Relaxed structures: P6/mmm TaB2(0001) on Ccce AuSn4(010)

15 cells of TaB2(0001) on 3 of AuSn4(010), with [11-20] along [101]; the film is strained by +3.7% and −0.2% in the plane and −1.1% along its normal. The learned potential PET-MAD placed the film on the substrate, for up to three pairs of terminations. DFT then relaxed up to 6 Å on each side of the interface, with the rest of the substrate held and the rest of the film rigid, and the same atoms of each slab alone.

The interface (12 Au, 120 B, 48 Sn and 60 Ta atoms), relaxed in r2SCAN+rVV10:
240
Lattice="6.5157 6.5326 0 -13.0314 6.5326 0 0 0 35.84" pbc="T T F"
Au -6.519 6.525 6.516
Au -0.003 6.525 6.516
Au -6.519 13.058 6.516
Sn -1.86 1.823 6.901
Sn -4.662 4.697 6.896
Sn 1.854 4.697 6.896
Sn -8.376 8.356 6.901
Sn -1.86 8.356 6.901
Sn -4.662 11.229 6.896
Sn 1.807 1.851 6.957
Sn -8.334 4.671 6.961
Sn -1.818 4.671 6.961
Sn -4.708 8.383 6.957
Sn 1.807 8.383 6.957
Sn -8.334 11.204 6.961
Sn 1.076 1.084 9.762
Sn -2.182 2.194 9.793
Sn -4.335 4.349 9.793
Sn 2.18 4.349 9.793
Sn -7.588 5.458 9.763
Sn -1.073 5.458 9.763
Sn 5.443 5.458 9.763
Sn -5.44 7.616 9.762
Sn 1.076 7.616 9.762
Sn -8.697 8.726 9.793
Sn -2.182 8.726 9.793
Sn -4.335 10.882 9.793
Au -6.516 3.266 11.316
Au 0 3.266 11.316
Au -9.774 6.533 11.316
Au -3.258 6.533 11.316
Au 3.258 6.533 11.316
Au -6.516 9.799 11.316
Sn -0.975 0.973 12.787
Sn -2.208 4.254 12.784
Sn -5.511 5.484 12.816
Sn 2.103 2.238 12.928
Sn 0.958 5.54 12.884
Sn -1.208 7.677 12.934
Sn 2.189 8.627 12.933
Sn -8.702 4.366 12.993
Sn 4.258 4.42 12.956
Sn -7.774 7.82 13.033
Sn -4.559 8.543 13.025
Sn -5.351 11.907 12.976
Sn -0.993 0.945 15.729
Sn 1.368 3.084 15.721
Sn -1.818 3.92 15.703
Sn -4.809 4.854 15.678
Sn 3.44 5.31 15.718
Sn -7.828 5.822 15.682
Sn -10.852 6.617 15.677
Sn -2.685 7.014 15.688
Sn -0.372 9.188 15.655
Sn -3.528 9.991 15.742
Sn -6.63 10.686 15.664
Sn 0.457 6.178 15.754
Au -5.652 7.889 15.788
Au 2.527 8.316 15.756
Au -8.645 8.644 15.769
Ta -6.138 12.701 18.038
Ta -0.495 2.691 18.076
Ta -3.545 3.548 18.078
Ta -6.578 4.424 18.065
Ta 1.688 4.849 18.092
Ta -9.612 5.284 18.064
Ta -1.354 5.721 18.078
Ta -4.405 6.61 18.097
Ta 3.84 7.043 18.088
Ta -7.426 7.483 18.098
Ta 0.818 7.904 18.101
Ta -10.464 8.345 18.086
Ta -2.22 8.776 18.067
Ta -5.272 9.65 18.103
Ta -8.32 10.502 18.081
B -0.917 0.93 19.583
B 0.799 1.377 19.581
B -2.239 2.257 19.587
B -5.284 3.13 19.593
B 1.256 3.102 19.596
B 2.975 3.557 19.601
B -1.794 3.984 19.588
B -0.069 4.433 19.593
B -4.83 4.855 19.587
B -3.103 5.301 19.593
B 3.43 5.289 19.596
B -7.87 5.727 19.585
B 5.151 5.737 19.583
B -6.145 6.168 19.592
B 0.385 6.155 19.597
B -10.912 6.595 19.578
B 2.106 6.605 19.597
B -9.189 7.035 19.586
B -2.652 7.026 19.589
B -0.939 7.479 19.591
B -5.693 7.901 19.597
B 2.555 8.339 19.596
B -3.97 8.354 19.591
B -8.731 8.765 19.596
B -7.016 9.227 19.597
B -0.484 9.209 19.593
B -3.519 10.078 19.591
B -1.804 10.531 19.584
B -6.571 10.959 19.58
B -4.848 11.412 19.583
Ta -0.497 2.683 21.234
Ta -3.536 3.557 21.233
Ta -6.575 4.428 21.237
Ta 1.683 4.856 21.24
Ta -9.616 5.296 21.237
Ta -1.36 5.729 21.236
Ta -4.399 6.6 21.231
Ta 3.855 7.039 21.236
Ta -7.44 7.469 21.224
Ta 0.811 7.905 21.233
Ta -10.488 8.34 21.229
Ta -2.231 8.78 21.237
Ta -5.27 9.656 21.229
Ta -8.309 10.524 21.229
Ta -6.14 12.702 21.235
B -0.924 0.938 22.858
B 0.808 1.379 22.859
B -2.232 2.249 22.859
B -5.273 3.12 22.859
B 1.248 3.115 22.858
B 2.98 3.556 22.859
B -1.793 3.986 22.858
B -0.061 4.427 22.859
B -4.833 4.857 22.858
B -3.101 5.298 22.859
B 3.42 5.293 22.858
B -7.874 5.728 22.858
B 5.152 5.734 22.859
B -6.142 6.169 22.859
B 0.379 6.164 22.858
B -10.915 6.599 22.858
B 2.111 6.605 22.859
B -9.182 7.04 22.859
B -2.661 7.035 22.858
B -0.929 7.476 22.859
B -5.702 7.906 22.858
B -3.97 8.347 22.859
B 2.551 8.341 22.858
B -8.743 8.777 22.858
B -7.011 9.218 22.859
B -0.489 9.212 22.858
B -3.53 10.083 22.858
B -1.798 10.524 22.859
B -6.571 10.954 22.858
B -4.839 11.395 22.859
Ta -0.492 2.682 24.495
Ta -3.533 3.553 24.495
Ta -6.573 4.424 24.495
Ta 1.68 4.86 24.495
Ta -9.614 5.295 24.495
Ta -1.361 5.731 24.495
Ta -4.402 6.602 24.495
Ta 3.852 7.037 24.495
Ta -7.442 7.473 24.495
Ta 0.811 7.908 24.495
Ta -10.483 8.344 24.495
Ta -2.23 8.779 24.495
Ta -5.27 9.65 24.495
Ta -8.311 10.521 24.495
Ta -6.139 12.699 24.495
B -0.922 0.936 26.114
B 0.807 1.379 26.114
B -2.234 2.25 26.114
B -5.274 3.121 26.114
B 1.25 3.114 26.114
B 2.979 3.556 26.114
B -1.791 3.985 26.114
B -0.062 4.427 26.114
B -4.832 4.856 26.114
B -3.102 5.298 26.114
B 3.422 5.291 26.114
B -7.872 5.727 26.114
B 5.151 5.734 26.114
B -6.143 6.169 26.114
B 0.381 6.162 26.114
B -10.913 6.598 26.114
B 2.11 6.605 26.114
B -9.184 7.04 26.114
B -2.66 7.033 26.114
B -0.93 7.476 26.114
B -5.7 7.904 26.114
B -3.971 8.347 26.114
B 2.553 8.34 26.114
B -8.741 8.775 26.114
B -7.012 9.218 26.114
B -0.488 9.211 26.114
B -3.528 10.082 26.114
B -1.799 10.524 26.114
B -6.569 10.953 26.114
B -4.84 11.395 26.114
Ta -0.493 2.679 27.73
Ta -3.533 3.55 27.73
Ta -6.574 4.421 27.73
Ta 1.679 4.856 27.73
Ta -9.614 5.292 27.73
Ta -1.361 5.727 27.73
Ta -4.402 6.598 27.73
Ta 3.851 7.034 27.73
Ta -7.442 7.469 27.73
Ta 0.811 7.905 27.73
Ta -10.483 8.34 27.73
Ta -2.23 8.776 27.73
Ta -5.271 9.647 27.73
Ta -8.311 10.518 27.73
Ta -6.139 12.695 27.73
B -0.919 0.932 29.334
B 0.804 1.38 29.332
B -2.236 2.251 29.332
B -5.277 3.122 29.332
B 1.253 3.109 29.334
B 2.976 3.557 29.332
B -1.788 3.98 29.334
B -0.064 4.428 29.332
B -4.829 4.851 29.334
B -3.105 5.299 29.332
B 3.424 5.287 29.334
B -7.869 5.723 29.334
B 5.148 5.735 29.332
B -6.146 6.17 29.332
B 0.384 6.158 29.334
B -10.91 6.593 29.334
B 2.108 6.606 29.332
B -9.186 7.041 29.332
B -2.657 7.029 29.334
B -0.933 7.477 29.332
B -5.698 7.9 29.334
B -3.974 8.348 29.332
B 2.556 8.336 29.334
B -8.738 8.771 29.334
B -7.014 9.219 29.332
B -0.485 9.207 29.334
B -3.526 10.078 29.334
B -1.802 10.525 29.332
B -6.566 10.949 29.334
B -4.842 11.396 29.332

The strained slab of P6/mmm TaB2(0001) alone (120 B and 60 Ta atoms), relaxed in r2SCAN+rVV10:
180
Lattice="6.5157 6.5326 0 -13.0314 6.5326 0 0 0 25.6" pbc="T T F"
Ta -0.484 2.683 7.228
Ta -3.525 3.554 7.229
Ta -6.566 4.425 7.228
Ta 1.687 4.861 7.228
Ta -9.606 5.296 7.228
Ta -1.353 5.732 7.228
Ta -4.394 6.603 7.228
Ta 3.859 7.038 7.228
Ta -7.435 7.474 7.228
Ta 0.819 7.909 7.228
Ta -10.475 8.345 7.228
Ta -2.222 8.78 7.228
Ta -5.263 9.652 7.228
Ta -8.303 10.523 7.229
Ta -6.131 12.7 7.228
B -0.911 0.936 8.695
B 0.811 1.382 8.695
B -2.229 2.253 8.695
B -5.27 3.124 8.695
B 1.261 3.114 8.695
B 2.983 3.559 8.695
B -1.78 3.985 8.695
B -0.057 4.431 8.695
B -4.821 4.856 8.695
B -3.098 5.301 8.695
B 3.433 5.291 8.695
B -7.861 5.727 8.695
B 5.155 5.737 8.695
B -6.139 6.173 8.695
B 0.392 6.162 8.695
B -10.902 6.598 8.695
B 2.114 6.608 8.695
B -9.18 7.043 8.695
B -2.649 7.033 8.695
B -0.926 7.479 8.695
B -5.689 7.904 8.695
B 2.564 8.34 8.695
B -3.967 8.35 8.695
B -8.73 8.775 8.695
B -7.008 9.221 8.695
B -0.477 9.211 8.695
B -3.518 10.082 8.695
B -1.795 10.528 8.695
B -6.558 10.953 8.695
B -4.836 11.399 8.695
Ta -0.484 2.683 10.352
Ta -3.525 3.554 10.352
Ta -6.566 4.425 10.352
Ta 1.688 4.861 10.352
Ta -9.606 5.296 10.352
Ta -1.353 5.732 10.352
Ta -4.394 6.603 10.352
Ta 3.859 7.038 10.352
Ta -7.434 7.474 10.352
Ta 0.819 7.909 10.352
Ta -10.475 8.345 10.352
Ta -2.222 8.78 10.352
Ta -5.263 9.651 10.352
Ta -8.303 10.522 10.352
Ta -6.131 12.7 10.352
B -0.916 0.939 11.981
B 0.816 1.38 11.982
B -2.225 2.251 11.982
B -5.265 3.122 11.982
B 1.256 3.116 11.981
B 2.988 3.557 11.982
B -1.785 3.987 11.981
B -0.053 4.428 11.982
B -4.826 4.858 11.981
B -3.093 5.299 11.982
B 3.428 5.294 11.981
B -7.866 5.729 11.981
B 5.16 5.735 11.982
B -6.134 6.17 11.982
B 0.387 6.165 11.981
B -10.907 6.6 11.981
B 2.119 6.606 11.982
B -9.175 7.041 11.982
B -2.654 7.036 11.981
B -0.922 7.477 11.982
B -5.694 7.907 11.981
B -3.962 8.348 11.982
B 2.559 8.342 11.981
B -8.735 8.778 11.981
B -7.003 9.219 11.982
B -0.482 9.213 11.981
B -3.522 10.084 11.981
B -1.79 10.525 11.982
B -6.563 10.955 11.981
B -4.831 11.396 11.982
Ta -0.484 2.683 13.619
Ta -3.525 3.554 13.619
Ta -6.566 4.425 13.619
Ta 1.688 4.861 13.619
Ta -9.606 5.296 13.619
Ta -1.353 5.732 13.619
Ta -4.394 6.603 13.619
Ta 3.859 7.038 13.619
Ta -7.434 7.474 13.619
Ta 0.819 7.909 13.619
Ta -10.475 8.345 13.619
Ta -2.222 8.78 13.619
Ta -5.263 9.651 13.619
Ta -8.303 10.522 13.619
Ta -6.131 12.7 13.619
B -0.914 0.937 15.237
B 0.815 1.38 15.238
B -2.226 2.251 15.238
B -5.266 3.122 15.238
B 1.257 3.115 15.237
B 2.987 3.557 15.238
B -1.783 3.986 15.237
B -0.054 4.428 15.238
B -4.824 4.857 15.237
B -3.095 5.299 15.238
B 3.429 5.292 15.237
B -7.865 5.728 15.237
B 5.159 5.735 15.238
B -6.135 6.17 15.238
B 0.389 6.163 15.237
B -10.905 6.599 15.237
B 2.118 6.606 15.238
B -9.176 7.041 15.238
B -2.652 7.034 15.237
B -0.923 7.477 15.238
B -5.693 7.905 15.237
B -3.963 8.348 15.238
B 2.56 8.341 15.237
B -8.733 8.776 15.237
B -7.004 9.219 15.238
B -0.48 9.212 15.237
B -3.521 10.083 15.237
B -1.791 10.525 15.238
B -6.561 10.954 15.237
B -4.832 11.396 15.238
Ta -0.485 2.68 16.853
Ta -3.525 3.551 16.853
Ta -6.566 4.422 16.853
Ta 1.687 4.857 16.853
Ta -9.607 5.293 16.853
Ta -1.353 5.728 16.853
Ta -4.394 6.599 16.853
Ta 3.859 7.035 16.853
Ta -7.435 7.47 16.853
Ta 0.818 7.906 16.853
Ta -10.476 8.341 16.853
Ta -2.222 8.777 16.853
Ta -5.263 9.648 16.853
Ta -8.304 10.519 16.853
Ta -6.132 12.697 16.853
B -0.912 0.933 18.457
B 0.812 1.381 18.456
B -2.228 2.252 18.456
B -5.269 3.123 18.456
B 1.26 3.11 18.457
B 2.984 3.558 18.456
B -1.78 3.981 18.457
B -0.057 4.429 18.456
B -4.821 4.853 18.457
B -3.097 5.3 18.456
B 3.432 5.288 18.457
B -7.862 5.723 18.457
B 5.156 5.736 18.456
B -6.138 6.171 18.456
B 0.391 6.159 18.457
B -10.902 6.594 18.457
B 2.115 6.607 18.456
B -9.178 7.042 18.456
B -2.649 7.03 18.457
B -0.925 7.478 18.456
B -5.69 7.901 18.457
B -3.966 8.349 18.456
B 2.563 8.336 18.457
B -8.731 8.772 18.457
B -7.007 9.22 18.456
B -0.477 9.207 18.457
B -3.518 10.079 18.457
B -1.794 10.526 18.456
B -6.559 10.95 18.457
B -4.835 11.397 18.456
